Relaxed structures from a DFT study of HCHO adsorbed on Si(100)-(2×1), with one H on each dimer atom

They can include metastable forms and reference structures, such as a clean host or a free molecule. Learned potentials proposed many of the starting structures, and made any amorphous part.

A slab (CH26OSi56), relaxed in r2SCAN+rVV10 with the first 32 atoms held:
84
Lattice="10.8715 0 0 0 10.8715 0 0 0 27" pbc="T T F"
H 0.806 0.806 5.006
H 6.239 0.804 5
H 1.912 1.912 5.006
H 7.35 1.914 5
H 3.524 3.524 5.006
H 8.957 3.522 5
H 4.63 4.63 5.006
H 10.068 4.632 5
H 0.804 6.239 5
H 6.242 6.242 5.006
H 7.348 7.348 5.006
H 1.914 7.35 5
H 3.522 8.957 5
H 8.959 8.959 5.006
H 4.632 10.068 5
H 10.066 10.066 5.006
Si 0 0 5.928
Si 5.436 0 5.928
Si 2.718 2.718 5.928
Si 8.154 2.718 5.928
Si 0 5.436 5.928
Si 5.436 5.436 5.928
Si 2.718 8.154 5.928
Si 8.154 8.154 5.928
Si 4.077 1.359 7.287
Si 9.513 1.359 7.287
Si 1.359 4.077 7.287
Si 6.795 4.077 7.287
Si 4.077 6.795 7.287
Si 9.513 6.795 7.287
Si 1.359 9.513 7.287
Si 6.795 9.513 7.287
Si 8.13 0.025 8.644
Si 5.46 2.695 8.644
Si 10.848 2.74 8.644
Si 8.177 5.411 8.644
Si 2.696 5.459 8.643
Si 0.023 8.131 8.643
Si 5.413 8.177 8.643
Si 2.741 10.849 8.643
Si 1.358 1.358 9.918
Si 4.079 4.078 9.918
Si 6.794 6.793 9.916
Si 9.515 9.516 9.916
Si 6.799 1.364 10.087
Si 9.507 4.07 10.086
Si 1.358 6.794 10.082
Si 4.079 9.516 10.083
Si 10.867 0.006 11.237
Si 2.719 2.718 11.231
Si 5.439 5.435 11.237
Si 8.153 8.156 11.226
Si 5.439 0.006 11.484
Si 8.155 2.714 11.502
Si 10.869 5.43 11.478
Si 2.717 8.156 11.478
Si 9.589 1.278 12.745
Si 4.003 1.44 12.725
Si 1.431 3.998 12.72
Si 6.715 4.151 12.739
Si 4.148 6.722 12.717
Si 9.44 6.872 12.713
Si 6.877 9.442 12.72
Si 1.285 9.59 12.718
Si 2.217 0.505 13.939
Si 0.514 2.205 13.945
Si 3.214 4.936 13.935
Si 7.636 5.965 13.923
Si 5.933 7.661 13.932
Si 10.37 8.654 13.934
Si 4.915 3.235 13.95
Si 8.668 10.351 13.952
O 8.089 2.568 15.202
H 2.595 0.126 15.333
H 0.174 2.586 15.349
H 2.834 5.317 15.329
H 8.016 5.62 15.332
H 5.565 8.03 15.332
H 10.75 8.265 15.326
H 5.251 2.869 15.357
H 8.293 10.684 15.355
C 8.162 3.246 16.193
H 9.136 3.595 16.59
H 7.26 3.549 16.758

A slab (CH26OSi56), relaxed in r2SCAN+rVV10 with the first 32 atoms held:
84
Lattice="10.8715 0 0 0 10.8715 0 0 0 27" pbc="T T F"
H 0.806 0.806 5.006
H 6.239 0.804 5
H 1.912 1.912 5.006
H 7.35 1.914 5
H 3.524 3.524 5.006
H 8.957 3.522 5
H 4.63 4.63 5.006
H 10.068 4.632 5
H 0.804 6.239 5
H 6.242 6.242 5.006
H 7.348 7.348 5.006
H 1.914 7.35 5
H 3.522 8.957 5
H 8.959 8.959 5.006
H 4.632 10.068 5
H 10.066 10.066 5.006
Si 0 0 5.928
Si 5.436 0 5.928
Si 2.718 2.718 5.928
Si 8.154 2.718 5.928
Si 0 5.436 5.928
Si 5.436 5.436 5.928
Si 2.718 8.154 5.928
Si 8.154 8.154 5.928
Si 4.077 1.359 7.287
Si 9.513 1.359 7.287
Si 1.359 4.077 7.287
Si 6.795 4.077 7.287
Si 4.077 6.795 7.287
Si 9.513 6.795 7.287
Si 1.359 9.513 7.287
Si 6.795 9.513 7.287
Si 8.13 0.023 8.644
Si 5.459 2.694 8.643
Si 10.849 2.742 8.643
Si 8.177 5.413 8.644
Si 2.695 5.459 8.643
Si 0.023 8.131 8.644
Si 5.413 8.178 8.644
Si 2.742 10.848 8.643
Si 1.36 1.359 9.916
Si 4.077 4.077 9.916
Si 6.796 6.797 9.918
Si 9.511 9.512 9.918
Si 6.795 1.358 10.085
Si 9.513 4.077 10.084
Si 1.359 6.795 10.084
Si 4.078 9.513 10.085
Si 0 0 11.23
Si 2.717 2.719 11.232
Si 5.436 5.436 11.23
Si 8.152 8.155 11.237
Si 8.155 2.717 11.484
Si 10.87 5.437 11.486
Si 2.719 8.153 11.484
Si 5.438 10.87 11.489
Si 9.589 1.28 12.723
Si 4 1.436 12.726
Si 1.435 4.001 12.725
Si 6.721 4.157 12.721
Si 4.157 6.719 12.723
Si 9.435 6.872 12.728
Si 6.872 9.435 12.735
Si 1.28 9.586 12.721
Si 2.203 0.508 13.937
Si 0.503 2.212 13.943
Si 4.928 3.233 13.936
Si 3.223 4.933 13.942
Si 7.646 5.943 13.947
Si 10.365 8.661 13.947
Si 5.941 7.644 13.951
Si 8.665 10.366 13.951
H 5.392 0.062 15.203
H 2.572 0.123 15.334
H 0.129 2.587 15.339
H 5.312 2.865 15.333
H 2.85 5.306 15.338
H 8.024 5.559 15.339
H 5.556 8.011 15.344
H 10.748 8.283 15.339
H 8.298 10.751 15.344
C 5.348 0.099 16.317
H 4.61 0.808 16.743
O 6.054 10.289 17.004

A slab (CH26OSi56), relaxed in r2SCAN+rVV10 with the first 32 atoms held:
84
Lattice="10.8715 0 0 0 10.8715 0 0 0 27" pbc="T T F"
H 0.806 0.806 5.006
H 6.239 0.804 5
H 1.912 1.912 5.006
H 7.35 1.914 5
H 3.524 3.524 5.006
H 8.957 3.522 5
H 4.63 4.63 5.006
H 10.068 4.632 5
H 0.804 6.239 5
H 6.242 6.242 5.006
H 7.348 7.348 5.006
H 1.914 7.35 5
H 3.522 8.957 5
H 8.959 8.959 5.006
H 4.632 10.068 5
H 10.066 10.066 5.006
Si 0 0 5.928
Si 5.436 0 5.928
Si 2.718 2.718 5.928
Si 8.154 2.718 5.928
Si 0 5.436 5.928
Si 5.436 5.436 5.928
Si 2.718 8.154 5.928
Si 8.154 8.154 5.928
Si 4.077 1.359 7.287
Si 9.513 1.359 7.287
Si 1.359 4.077 7.287
Si 6.795 4.077 7.287
Si 4.077 6.795 7.287
Si 9.513 6.795 7.287
Si 1.359 9.513 7.287
Si 6.795 9.513 7.287
Si 8.13 0.024 8.644
Si 5.459 2.695 8.643
Si 10.849 2.741 8.643
Si 8.177 5.413 8.643
Si 2.695 5.459 8.644
Si 0.024 8.131 8.644
Si 5.412 8.177 8.644
Si 2.741 10.848 8.644
Si 1.36 1.359 9.917
Si 4.077 4.077 9.917
Si 6.795 6.795 9.917
Si 9.513 9.513 9.917
Si 6.795 1.359 10.085
Si 9.513 4.077 10.084
Si 1.36 6.795 10.085
Si 4.076 9.512 10.085
Si 0 0.001 11.232
Si 2.719 2.717 11.232
Si 5.437 5.435 11.232
Si 8.153 8.155 11.232
Si 5.435 -0.001 11.485
Si 8.154 2.719 11.484
Si 0.001 5.436 11.485
Si 2.718 8.153 11.489
Si 9.59 1.284 12.724
Si 3.999 1.433 12.725
Si 1.435 3.998 12.724
Si 6.72 4.154 12.724
Si 4.159 6.718 12.728
Si 9.434 6.871 12.724
Si 6.869 9.434 12.725
Si 1.282 9.594 12.728
Si 0.507 2.21 13.945
Si 4.935 3.218 13.943
Si 3.232 4.919 13.937
Si 7.646 5.943 13.945
Si 10.355 8.668 13.937
Si 8.654 10.37 13.943
Si 2.212 0.51 13.951
Si 5.946 7.647 13.951
H 2.568 8.006 15.153
H 2.592 0.133 15.343
H 0.127 2.592 15.338
H 5.309 2.845 15.339
H 2.857 5.284 15.337
H 8.028 5.562 15.337
H 5.57 8.028 15.343
H 10.719 8.293 15.337
H 8.281 10.744 15.338
C 2.541 7.968 16.267
H 1.814 7.253 16.702
O 3.251 8.655 16.944

A slab (CH26OSi56), relaxed in r2SCAN+rVV10 with the first 32 atoms held:
84
Lattice="10.8715 0 0 0 10.8715 0 0 0 27" pbc="T T F"
H 0.806 0.806 5.006
H 6.239 0.804 5
H 1.912 1.912 5.006
H 7.35 1.914 5
H 3.524 3.524 5.006
H 8.957 3.522 5
H 4.63 4.63 5.006
H 10.068 4.632 5
H 0.804 6.239 5
H 6.242 6.242 5.006
H 7.348 7.348 5.006
H 1.914 7.35 5
H 3.522 8.957 5
H 8.959 8.959 5.006
H 4.632 10.068 5
H 10.066 10.066 5.006
Si 0 0 5.928
Si 5.436 0 5.928
Si 2.718 2.718 5.928
Si 8.154 2.718 5.928
Si 0 5.436 5.928
Si 5.436 5.436 5.928
Si 2.718 8.154 5.928
Si 8.154 8.154 5.928
Si 4.077 1.359 7.287
Si 9.513 1.359 7.287
Si 1.359 4.077 7.287
Si 6.795 4.077 7.287
Si 4.077 6.795 7.287
Si 9.513 6.795 7.287
Si 1.359 9.513 7.287
Si 6.795 9.513 7.287
Si 8.131 0.023 8.643
Si 5.458 2.694 8.644
Si 10.849 2.742 8.645
Si 8.177 5.413 8.643
Si 2.695 5.458 8.644
Si 0.024 8.129 8.643
Si 5.412 8.177 8.643
Si 2.74 10.854 8.645
Si 1.362 1.367 9.924
Si 4.076 4.076 9.919
Si 6.795 6.794 9.916
Si 9.514 9.511 9.914
Si 6.794 1.358 10.085
Si 9.511 4.077 10.083
Si 1.358 6.792 10.085
Si 4.077 9.516 10.08
Si 2.721 2.725 11.249
Si 5.441 5.429 11.231
Si 8.154 8.153 11.231
Si 0.003 10.867 11.228
Si 8.155 2.717 11.483
Si 10.869 5.433 11.486
Si 2.718 8.157 11.477
Si 5.436 10.868 11.485
Si 9.589 1.275 12.715
Si 4.006 1.432 12.731
Si 1.433 4.012 12.745
Si 6.719 4.147 12.729
Si 4.161 6.73 12.71
Si 9.434 6.87 12.723
Si 6.873 9.434 12.725
Si 1.283 9.586 12.724
Si 2.212 0.503 13.943
Si 0.503 2.2 13.936
Si 4.926 3.223 13.945
Si 3.237 4.963 13.947
Si 7.645 5.941 13.943
Si 5.944 7.646 13.945
Si 10.366 8.657 13.943
Si 8.664 10.361 13.941
H 2.582 0.13 15.341
H 0.103 2.547 15.332
H 5.303 2.855 15.345
H 8.026 5.565 15.338
H 5.562 8.025 15.336
H 10.743 8.279 15.338
H 8.288 10.743 15.335
O 2.897 5.516 15.467
H 1.151 4.703 16.241
C 2.225 4.732 16.444
H 2.606 3.705 16.469
H 2.393 5.194 17.417
